Relaxed crystal structures

Rb5FeO4 (Pmn21), relaxed in r2SCAN:
{"group": "Pmn2_1", "cell": {"a": 8.577, "b": 7.314, "c": 7.079}, "sites": [["Rb", "2a", 0, 0.2504, 0], ["Rb", "4b", 0.1886, 0.5508, 0.3295], ["Rb", "4b", 0.2174, 0.1251, 0.5108], ["Fe", "2a", 0, 0.6669, 0.7326], ["O", "2a", 0, 0.4153, 0.6403], ["O", "2a", 0, 0.6466, 0.0014], ["O", "4b", 0.1904, 0.777, 0.6516]]}

Na4FeO3 (Cc), relaxed in r2SCAN:
{"group": "Cc", "cell": {"a": 10.393, "b": 5.836, "c": 8.253, "beta": 107.47}, "sites": [["Fe", "4a", 0, 0.1059, 0], ["O", "4a", 0.0353, 0.4021, 0.0733], ["O", "4a", 0.1648, 0.9425, 0.0366], ["O", "4a", 0.8536, 0.9094, 0.9141], ["Na", "4a", 0.8712, 0.618, 0.107], ["Na", "4a", 0.7527, 0.0483, 0.1187], ["Na", "4a", 0.181, 0.8592, 0.306], ["Na", "4a", 1.0355, 0.324, 0.3584]]}

Rb3FeO2 (P42/mnm), relaxed in r2SCAN:
{"group": "P4_2/mnm", "cell": {"a": 6.326, "c": 7.567}, "sites": [["Fe", "2a", 0, 0, 0], ["Rb", "2b", 0, 0, 0.5], ["Rb", "4d", 0, 0.5, 0.25], ["O", "4f", 0.1983, 0.1983, 0]]}

RbNa2FeO2 (I4/mmm), relaxed in r2SCAN:
{"group": "I4/mmm", "cell": {"a": 4.732, "c": 9.422}, "sites": [["Rb", "2a", 0, 0, 0], ["Na", "4d", 0, 0.5, 0.25], ["Fe", "2b", 0, 0, 0.5], ["O", "4e", 0, 0, 0.3108]]}

Rb6Fe2O5 (Cm), relaxed in r2SCAN:
{"group": "Cm", "cell": {"a": 7.187, "b": 11.725, "c": 6.945, "beta": 95.78}, "sites": [["Fe", "2a", 0.184, 0, 0.234], ["Fe", "2a", 0.7954, 0, 0.8749], ["O", "2a", 0.9374, 0, 0.1169], ["O", "4b", 0.2957, 0.1351, 0.3147], ["O", "4b", 0.7044, 0.1348, 0.7669], ["Rb", "4b", -0.0029, 0.2449, 0.0441], ["Rb", "4b", -0.0036, 0.2074, 0.5397], ["Rb", "2a", 0.6449, 0, 0.3661], ["Rb", "2a", 0.3583, 0, 0.7132]]}

Rb2FeO2 (I4/mmm), relaxed in r2SCAN:
{"group": "I4/mmm", "cell": {"a": 4.046, "c": 13.837}, "sites": [["Fe", "2a", 0, 0, 0], ["O", "4e", 0, 0, 0.1263], ["Rb", "4e", 0, 0, 0.3362]]}

Rb4Fe2O3 (C2/m), relaxed in r2SCAN:
{"group": "C2/m", "cell": {"a": 16.974, "b": 4.559, "c": 5.719, "beta": 85.01}, "sites": [["O", "2a", 0, 0, 0], ["Fe", "4i", 0.0835, 0, 0.1841], ["O", "4i", 0.1619, 0, 0.3659], ["Rb", "4i", 0.575, 0, 0.7001], ["Rb", "4i", 0.7477, 0, 0.2495]]}
